Relaxed surfaces of P3N5 (Imm2)

Miller indices refer to the conventional cell with roughly a = 12.9 Å, b = 2.6 Å, c = 4.4 Å. A slab's termination, or an adsorbate's site, needn't be the most stable one. Unless it was free, the lattice is the bulk crystal's, which may come from another functional.

A (100) slab (20 N and 12 P atoms), relaxed in r2SCAN:
32
Lattice="2.6155 0 0 0 8.8664 0 0 0 26.5747" pbc="T T F"
N 1.12 6.63 7.072
P 2.425 6.93 7.873
N 0.556 4.002 8.194
N 2.494 8.522 8.379
P 1.868 4.389 8.989
P 1.238 0.301 9.337
N 2.26 6.04 9.405
N 0.016 1.36 9.775
N 1.596 3.601 10.461
N 1.138 8.028 10.591
P 2.389 6.911 10.911
P 0.155 2.543 10.985
N 1.075 6.216 11.855
N 1.394 1.974 11.966
N 0.037 0.075 13.271
P 1.348 0.942 13.271
N 2.4 4.433 13.271
P 1.088 5.296 13.271
N 1.394 1.974 14.577
N 1.075 6.216 14.687
P 0.155 2.543 15.558
P 2.389 6.911 15.632
N 1.138 8.028 15.952
N 1.596 3.601 16.082
N 0.016 1.36 16.768
N 2.26 6.04 17.137
P 1.238 0.301 17.206
P 1.868 4.389 17.553
N 2.494 8.522 18.163
N 0.556 4.002 18.348
P 2.425 6.93 18.669
N 1.12 6.63 19.471
